Relaxed structures from a DFT study of the gas-phase ligand exchange Ru(C2H5)Cp(CO)2 + AlI3 → RuCpI(CO)2 + Al(C2H5)I2

They can include metastable forms and fragments. Learned potentials proposed many of the starting structures.

A free molecule (7 C, 5 H, 1 I, 2 O and 1 Ru atoms, singlet), relaxed in ωB97X-D3(BJ):
16
pbc="F F F"
Ru -0.292 -0.19 -0.617
C -0.016 1.479 0.838
H -0.318 2.508 0.654
C -0.804 0.475 1.468
H -1.838 0.591 1.787
C -0.05 -0.731 1.533
H -0.383 -1.671 1.97
C 1.236 -0.469 0.944
H 2.058 -1.178 0.856
C 1.258 0.89 0.517
H 2.099 1.397 0.045
C -0.068 0.709 -2.259
O 0.088 1.286 -3.23
C -0.108 -1.874 -1.445
O 0.023 -2.908 -1.908
I -2.885 -0.314 -1.153

A free molecule (1 Al, 2 C, 5 H and 2 I atoms, singlet), relaxed in ωB97X-D3(BJ):
10
pbc="F F F"
Al 0.878 0.009 1.31
C -0.617 -0.333 0.127
H -0.789 -1.425 0.132
H -1.516 0.095 0.608
C -0.455 0.192 -1.305
H -1.335 -0.037 -1.928
H 0.425 -0.249 -1.801
H -0.312 1.284 -1.323
I 2.883 1.175 0.533
I 0.837 -0.711 3.647

The products' complex (1 Al, 9 C, 10 H, 3 I, 2 O and 1 Ru atoms, singlet), relaxed in ωB97X-D3(BJ):
26
pbc="F F F"
Ru 0.729 -1.777 -0.392
C -2.831 2.778 0.178
H -3.153 3.414 1.022
H -3.686 2.113 -0.04
C -2.494 3.647 -1.042
H -3.344 4.276 -1.358
H -2.207 3.033 -1.913
H -1.646 4.32 -0.834
C 1.94 -2.219 1.392
H 1.585 -2.871 2.19
C 2.641 -2.64 0.22
H 2.955 -3.657 -0.01
C 2.932 -1.46 -0.559
H 3.475 -1.43 -1.503
C 2.382 -0.348 0.121
H 2.387 0.688 -0.218
C 1.754 -0.806 1.327
H 1.252 -0.18 2.062
C -0.822 -2.622 0.307
O -1.718 -3.175 0.735
C 0.538 -2.695 -2.036
O 0.488 -3.265 -3.022
Al -1.348 1.688 0.807
I -1.819 0.052 2.641
I 0.787 2.933 1.247
I -0.778 0.202 -1.324

The reactants' complex (1 Al, 9 C, 10 H, 3 I, 2 O and 1 Ru atoms, singlet), relaxed in ωB97X-D3(BJ):
26
pbc="F F F"
Ru -0.654 0.046 -0.507
C 1.204 -0.769 -1.17
H 1.603 -1.318 -0.305
H 0.95 -1.509 -1.947
C 2.269 0.188 -1.692
H 1.923 0.781 -2.554
H 2.602 0.893 -0.913
H 3.165 -0.368 -2.02
C -2.285 -0.282 1.025
H -2.604 0.501 1.712
C -2.823 -0.551 -0.257
H -3.647 -0.021 -0.731
C -2.092 -1.659 -0.822
H -2.28 -2.126 -1.788
C -1.123 -2.07 0.133
H -0.4 -2.874 0.002
C -1.209 -1.209 1.264
H -0.6 -1.262 2.166
C -0.749 0.934 -2.17
O -0.833 1.465 -3.177
C 0.227 1.368 0.319
O 0.771 2.198 0.967
Al 1.53 1.987 2.776
I -0.556 1.744 4.086
I 2.781 -0.128 2.526
I 2.828 4.04 3.079
